Relaxed crystal structures

AlSi3N5 (R3m), relaxed in r2SCAN:
{"group": "R3m", "cell": {"a": 2.899, "c": 36.261}, "sites": [["Al", "3a", 0, 0, 0], ["Si", "3a", 0, 0, 0.2574], ["Si", "3a", 0, 0, 0.5159], ["Si", "3a", 0, 0, 0.737], ["N", "3a", 0, 0, 0.4169], ["N", "3a", 0, 0, 0.5638], ["N", "3a", 0, 0, 0.6885], ["N", "3a", 0, 0, 0.835], ["N", "3a", 0, 0, 0.9502]]}

AlSi3N5 (Cmc21), relaxed in r2SCAN:
{"group": "Cmc2_1", "cell": {"a": 2.929, "b": 9.779, "c": 13.223}, "sites": [["Al", "4a", 0, 0.605, 0], ["Si", "4a", 0, 0.3428, 0.8983], ["Si", "4a", 0, 0.0629, 0.7956], ["Si", "4a", 0, 0.3132, 0.1171], ["N", "4a", 0, 0.1618, 0.9117], ["N", "4a", 0, 0.4216, 0.014], ["N", "4a", 0, 0.8946, 0.8357], ["N", "4a", 0, 0.5979, 0.7317], ["N", "4a", 0, 0.7187, 0.1092]]}

AlSi3N5 (Pm), relaxed in r2SCAN:
{"group": "Pm", "cell": {"a": 7.488, "b": 2.947, "c": 30.079, "beta": 96.56}, "sites": [["Al", "1b", 0.317, 0.5, 0.6907], ["Si", "1a", 0.9878, 0, 0.722], ["Si", "1b", 0.6788, 0.5, 0.7598], ["Al", "1b", 0.2944, 0.5, 0.7839], ["Al", "1a", -0.0171, 0, 0.8206], ["Al", "1a", 0.5791, 0, 0.8466], ["Al", "1b", 0.2776, 0.5, 0.8861], ["Al", "1b", 0.8815, 0.5, 0.9047], ["Al", "1a", 0.5938, 0, 0.9536], ["Si", "1a", 0.1851, 0, 0.9601], ["Si", "1a", 0.0638, 0, 0.6167], ["Si", "1a", 0.2591, 0, 0.5322], ["Si", "1a", 0.4638, 0, 0.6205], ["Si", "1b", 0.9281, 0.5, 0.491], ["Si", "1b", 0.7307, 0.5, 0.5726], ["Si", "1b", 0.5284, 0.5, 0.4812], ["Si", "1a", 0.4566, 0, 0.3917], ["Si", "1a", 0.6584, 0, 0.3109], ["Si", "1a", 0.8568, 0, 0.4023], ["Si", "1b", 0.324, 0.5, 0.2702], ["Si", "1b", 0.1222, 0.5, 0.3511], ["Si", "1b", 0.924, 0.5, 0.2596], ["Si", "1a", 0.8527, 0, 0.1708], ["Si", "1a", 0.0477, 0, 0.0894], ["Si", "1a", 0.2527, 0, 0.1809], ["Si", "1b", 0.7164, 0.5, 0.0433], ["Si", "1b", 0.5215, 0.5, 0.13], ["Si", "1b", 0.3222, 0.5, 0.0424], ["N", "1b", 0.4726, 0.5, 0.6496], ["N", "1a", 0.1399, 0, 0.6788], ["N", "1b", 0.8576, 0.5, 0.7236], ["N", "1b", 0.4571, 0.5, 0.7432], ["N", "1a", 0.1339, 0, 0.7726], ["N", "1a", 0.7328, 0, 0.7943], ["N", "1b", 0.429, 0.5, 0.8392], ["N", "1b", 0.0353, 0.5, 0.8554], ["N", "1a", 0.7318, 0, 0.8995], ["N", "1a", 0.3474, 0, 0.921], ["N", "1b", 0.0684, 0.5, 0.9494], ["N", "1b", 0.6479, 0.5, 0.9868], ["N", "1a", 0.2961, 0, 0.0118], ["N", "1a", 0.2524, 0, 0.5895], ["N", "1b", 0.7317, 0.5, 0.5155], ["N", "1a", 0.0419, 0, 0.5068], ["N", "1a", 0.6315, 0, 0.5869], ["N", "1b", 0.9431, 0.5, 0.6043], ["N", "1b", 0.3608, 0.5, 0.5167], ["N", "1a", 0.5085, 0, 0.45], ["N", "1b", 0.8765, 0.5, 0.4339], ["N", "1a", 0.6561, 0, 0.3685], ["N", "1b", 0.1249, 0.5, 0.2941], ["N", "1a", 0.4392, 0, 0.286], ["N", "1a", 0.0248, 0, 0.3679], ["N", "1b", 0.341, 0.5, 0.3771], ["N", "1b", 0.7576, 0.5, 0.2952], ["N", "1a", 0.9039, 0, 0.2286], ["N", "1b", 0.2725, 0.5, 0.2128], ["N", "1a", 0.0503, 0, 0.1472], ["N", "1b", 0.5271, 0.5, 0.073], ["N", "1a", 0.8356, 0, 0.06], ["N", "1a", 0.4221, 0, 0.1465], ["N", "1b", 0.7383, 0.5, 0.1562], ["N", "1b", 0.1523, 0.5, 0.0759]]}

AlSi3N5 (P63), relaxed in r2SCAN:
{"group": "P6_3", "cell": {"a": 7.657, "c": 14.818}, "sites": [["Al", "2a", 0, 0, 0.01], ["Al", "6c", 0.1745, 0.7646, 0.065], ["Si", "6c", 0.1771, 0.7678, 0.2642], ["Si", "6c", 0.176, 0.7694, 0.4611], ["Si", "6c", 0.1816, 0.7782, 0.6652], ["Si", "6c", 0.1798, 0.7752, 0.8599], ["N", "6c", 0.2973, 0.0468, 0.0628], ["N", "6c", 0.3251, 0.0318, 0.2629], ["N", "6c", 0.2876, 0.0291, 0.4555], ["N", "6c", 0.3401, 0.03, 0.6706], ["N", "6c", 0.3479, 0.0331, 0.8636], ["N", "2b", "1/3", "2/3", 0.0499], ["N", "2b", "1/3", "2/3", 0.2656], ["N", "2b", "1/3", "2/3", 0.4669], ["N", "2b", "1/3", "2/3", 0.6601], ["N", "2b", "1/3", "2/3", 0.8605]]}

AlSi3N5 (P21), relaxed in r2SCAN:
{"group": "P2_1", "cell": {"a": 5.104, "b": 4.9, "c": 8.054, "beta": 108.5}, "sites": [["Al", "2a", 0.5344, 0, 0.3921], ["Si", "2a", 0.3364, 0.0011, -0.0012], ["Si", "2a", 0.7297, 0.0086, 0.8039], ["Si", "2a", 0.1252, 0.0089, 0.6048], ["N", "2a", 0.5381, 0.3923, 0.3931], ["N", "2a", 0.3762, 0.3516, 0.0379], ["N", "2a", 0.6851, 0.353, 0.8141], ["N", "2a", 0.1199, 0.3501, 0.5588], ["N", "2a", 0.9366, 0.4416, 0.1953]]}

Si3N4 (Pmn21), no spin, relaxed in r2SCAN:
{"group": "Pmn2_1", "cell": {"a": 5.919, "b": 5.101, "c": 4.791}, "sites": [["Si", "2a", 0.5, 0.1726, 0], ["Si", "4b", 0.2511, 0.6635, 0.0018], ["N", "2a", 0, 0.1576, 0.4259], ["N", "2a", 0.5, 0.2177, 0.3592], ["N", "4b", 0.2223, 0.6496, 0.3623]]}

AlSi3N5 (Pm), no spin, relaxed in r2SCAN:
{"group": "Pm", "cell": {"a": 7.505, "b": 2.945, "c": 30.044, "beta": 97.23}, "sites": [["Al", "1b", 0.317, 0.5, 0.6907], ["Al", "1a", 0.9734, 0, 0.7212], ["Si", "1b", 0.6712, 0.5, 0.7607], ["Al", "1b", 0.2835, 0.5, 0.7844], ["Al", "1a", -0.0267, 0, 0.8198], ["Al", "1a", 0.5683, 0, 0.845], ["Al", "1b", 0.2672, 0.5, 0.8853], ["Al", "1b", 0.8705, 0.5, 0.9058], ["Si", "1a", 0.5759, 0, 0.9509], ["Si", "1a", 0.1724, 0, 0.9619], ["Si", "1a", 0.0744, 0, 0.6177], ["Si", "1a", 0.2648, 0, 0.5328], ["Si", "1a", 0.4717, 0, 0.622], ["Si", "1b", 0.9313, 0.5, 0.4922], ["Si", "1b", 0.7381, 0.5, 0.5739], ["Si", "1b", 0.5319, 0.5, 0.4821], ["Si", "1a", 0.4565, 0, 0.3925], ["Si", "1a", 0.6536, 0, 0.3112], ["Si", "1a", 0.8558, 0, 0.4031], ["Si", "1b", 0.3172, 0.5, 0.2707], ["Si", "1b", 0.1201, 0.5, 0.352], ["Si", "1b", 0.9176, 0.5, 0.2603], ["Si", "1a", 0.8418, 0, 0.1715], ["Si", "1a", 0.031, 0, 0.089], ["Si", "1a", 0.2395, 0, 0.1809], ["Si", "1b", 0.6963, 0.5, 0.0432], ["Si", "1b", 0.5093, 0.5, 0.1309], ["Si", "1b", 0.3059, 0.5, 0.0434], ["N", "1b", 0.4802, 0.5, 0.651], ["N", "1a", 0.1498, 0, 0.6773], ["N", "1b", 0.8356, 0.5, 0.7274], ["N", "1b", 0.4485, 0.5, 0.7458], ["N", "1a", 0.1337, 0, 0.7784], ["N", "1a", 0.7214, 0, 0.7995], ["N", "1b", 0.422, 0.5, 0.8428], ["N", "1b", 0.0205, 0.5, 0.8596], ["N", "1a", 0.7114, 0, 0.9057], ["N", "1a", 0.3431, 0, 0.9246], ["N", "1b", 0.0554, 0.5, 0.9526], ["N", "1b", 0.6196, 0.5, 0.9833], ["N", "1a", 0.2872, 0, 0.0134], ["N", "1a", 0.2608, 0, 0.5894], ["N", "1b", 0.7354, 0.5, 0.5159], ["N", "1a", 0.0464, 0, 0.5065], ["N", "1a", 0.6374, 0, 0.5875], ["N", "1b", 0.9525, 0.5, 0.6036], ["N", "1b", 0.3633, 0.5, 0.516], ["N", "1a", 0.5116, 0, 0.4499], ["N", "1b", 0.8768, 0.5, 0.434], ["N", "1a", 0.6537, 0, 0.3683], ["N", "1b", 0.1195, 0.5, 0.2941], ["N", "1a", 0.4338, 0, 0.285], ["N", "1a", 0.0211, 0, 0.3675], ["N", "1b", 0.3404, 0.5, 0.3765], ["N", "1b", 0.7501, 0.5, 0.2943], ["N", "1a", 0.8972, 0, 0.2285], ["N", "1b", 0.2609, 0.5, 0.2122], ["N", "1a", 0.0351, 0, 0.1463], ["N", "1b", 0.5136, 0.5, 0.0732], ["N", "1a", 0.8179, 0, 0.0567], ["N", "1a", 0.4071, 0, 0.1457], ["N", "1b", 0.7268, 0.5, 0.1559], ["N", "1b", 0.1327, 0.5, 0.075]]}

AlSi3N5 (P21/m), relaxed in r2SCAN:
{"group": "P2_1/m", "cell": {"a": 7.713, "b": 2.951, "c": 17.264, "beta": 101.04}, "sites": [["Al", "2e", 0.4238, 0.75, 0.4363], ["Al", "2e", 0.1424, 0.25, 0.5153], ["Si", "2e", 0.9214, 0.25, 0.3365], ["Si", "2e", 0.1954, 0.75, 0.2621], ["Si", "2e", 0.0898, 0.25, 0.105], ["Si", "2e", 0.7429, 0.75, 0.0398], ["Si", "2e", 0.4812, 0.25, 0.1229], ["Si", "2e", 0.5738, 0.75, 0.2788], ["N", "2e", 0.1691, 0.25, 0.2064], ["N", "2e", 0.0194, 0.75, 0.3126], ["N", "2e", 0.6964, 0.25, 0.3002], ["N", "2e", 0.5036, 0.75, 0.1776], ["N", "2e", 0.6483, 0.25, 0.0677], ["N", "2e", 0.9679, 0.75, 0.0809], ["N", "2e", 0.397, 0.75, 0.3269], ["N", "2e", 0.2749, 0.25, 0.0615], ["N", "2e", 0.3519, 0.25, 0.4868], ["N", "2e", 0.9333, 0.25, 0.4366]]}

AlSi3N5 (P21/m), relaxed in r2SCAN:
{"group": "P2_1/m", "cell": {"a": 7.662, "b": 2.95, "c": 34.739, "beta": 101.57}, "sites": [["Al", "2e", 0.0953, 0.75, 0.4072], ["Al", "2e", 0.8303, 0.25, 0.4534], ["Al", "2e", 0.2438, 0.25, 0.4689], ["Al", "2e", 0.546, 0.75, 0.4373], ["Si", "2e", 0.6098, 0.25, 0.3635], ["Si", "2e", 0.8731, 0.75, 0.323], ["Si", "2e", 0.7651, 0.25, 0.2445], ["Si", "2e", 0.4165, 0.75, 0.211], ["Si", "2e", 0.1619, 0.25, 0.2538], ["Si", "2e", 0.2607, 0.75, 0.3316], ["Si", "2e", 0.089, 0.25, 0.0518], ["Si", "2e", 0.7408, 0.75, 0.0188], ["Si", "2e", 0.4879, 0.25, 0.0622], ["Si", "2e", 0.5858, 0.75, 0.1403], ["Si", "2e", 0.9335, 0.25, 0.1732], ["Si", "2e", 0.1872, 0.75, 0.13], ["N", "2e", 0.0236, 0.25, 0.4319], ["N", "2e", 0.6196, 0.25, 0.4134], ["N", "2e", 0.3265, 0.75, 0.447], ["N", "2e", 0.7618, 0.75, 0.4788], ["N", "2e", 0.841, 0.25, 0.2952], ["N", "2e", 0.7088, 0.75, 0.3515], ["N", "2e", 0.3841, 0.25, 0.3432], ["N", "2e", 0.1885, 0.75, 0.2811], ["N", "2e", 0.3234, 0.25, 0.2251], ["N", "2e", 0.6432, 0.75, 0.2319], ["N", "2e", 0.0797, 0.75, 0.3539], ["N", "2e", 0.9527, 0.25, 0.2236], ["N", "2e", 0.5153, 0.75, 0.0896], ["N", "2e", 0.6484, 0.25, 0.0331], ["N", "2e", 0.9679, 0.75, 0.039], ["N", "2e", 0.2788, 0.25, 0.0317], ["N", "2e", 0.1599, 0.25, 0.1025], ["N", "2e", 0.0262, 0.75, 0.1589], ["N", "2e", 0.7066, 0.25, 0.1531], ["N", "2e", 0.3965, 0.75, 0.1605]]}

AlSi3N5 (P21/m), relaxed in r2SCAN:
{"group": "P2_1/m", "cell": {"a": 7.712, "b": 2.953, "c": 17.47, "beta": 104.26}, "sites": [["Al", "2e", 0.5057, 0.75, 0.4362], ["Al", "2e", 0.8699, 0.25, 0.5125], ["Si", "2e", 0.9591, 0.25, 0.3358], ["Si", "2e", 0.2218, 0.75, 0.2608], ["Si", "2e", 0.1026, 0.25, 0.104], ["Si", "2e", 0.7471, 0.75, 0.0397], ["Si", "2e", 0.4979, 0.25, 0.1239], ["Si", "2e", 0.6039, 0.75, 0.2807], ["N", "2e", 0.1929, 0.25, 0.2053], ["N", "2e", 0.0471, 0.75, 0.308], ["N", "2e", 0.7287, 0.25, 0.3048], ["N", "2e", 0.5281, 0.75, 0.1789], ["N", "2e", 0.6571, 0.25, 0.0682], ["N", "2e", 0.9779, 0.75, 0.0796], ["N", "2e", 0.429, 0.75, 0.3269], ["N", "2e", 0.2842, 0.25, 0.0618], ["N", "2e", 0.6324, 0.25, 0.4843], ["N", "2e", 1.0119, 0.25, 0.4372]]}

AlN (Pnma), no spin, relaxed in r2SCAN:
{"group": "Pnma", "cell": {"a": 5.677, "b": 3.182, "c": 5.208}, "sites": [["Al", "4c", 0.1647, 0.25, 0.0953], ["N", "4c", 0.3198, 0.25, 0.4034]]}

AlSi3N5 (P21/c), relaxed in r2SCAN:
{"group": "P2_1/c", "cell": {"a": 13.239, "b": 5.186, "c": 5.614, "beta": 92.54}, "sites": [["Al", "4e", 0.048, 0.1658, 0.3458], ["Si", "4e", 0.1609, 0.6693, 0.4436], ["Si", "4e", 0.2578, 0.1718, 0.6073], ["Si", "4e", 0.4535, 0.1376, 0.3541], ["N", "4e", 0.0437, 0.6946, 0.8839], ["N", "4e", 0.1476, 0.1475, 0.0472], ["N", "4e", 0.2203, 0.6424, 0.1685], ["N", "4e", 0.3253, 0.1981, 0.3514], ["N", "4e", 0.4948, 0.6816, 0.86]]}

Si4CN4 (Pna21), no spin, relaxed in r2SCAN:
{"group": "Pna2_1", "cell": {"a": 5.196, "b": 15.069, "c": 4.879}, "sites": [["Si", "4a", 0.1688, 0.1982, 0], ["Si", "4a", 0.1572, 0.001, -0.0037], ["Si", "4a", 0.168, 0.4001, -0.0017], ["Si", "4a", 0.1735, 0.8018, 0.0175], ["N", "4a", 0.1261, 0.2214, 0.6513], ["N", "4a", 0.1448, 0.9825, 0.6442], ["N", "4a", 0.1626, 0.5978, 0.5575], ["C", "4a", 0.1688, 0.7988, 0.6387], ["N", "4a", 0.2305, 0.4052, 0.6473]]}

Si4CN4 (P21), no spin, relaxed in r2SCAN:
{"group": "P2_1", "cell": {"a": 5.182, "b": 4.879, "c": 7.98, "beta": 109.15}, "sites": [["Si", "2a", 0.5378, -0.017, 0.3967], ["Si", "2a", 0.3399, 0.0037, 0], ["Si", "2a", 0.7268, 0.0002, 0.8], ["Si", "2a", 0.1247, 0, 0.6052], ["C", "2a", 0.5439, 0.3636, 0.4026], ["N", "2a", 0.3756, 0.3557, 0.0348], ["N", "2a", 0.6711, 0.3526, 0.8061], ["N", "2a", 0.1347, 0.3506, 0.5626], ["N", "2a", 0.9383, 0.4428, 0.1915]]}
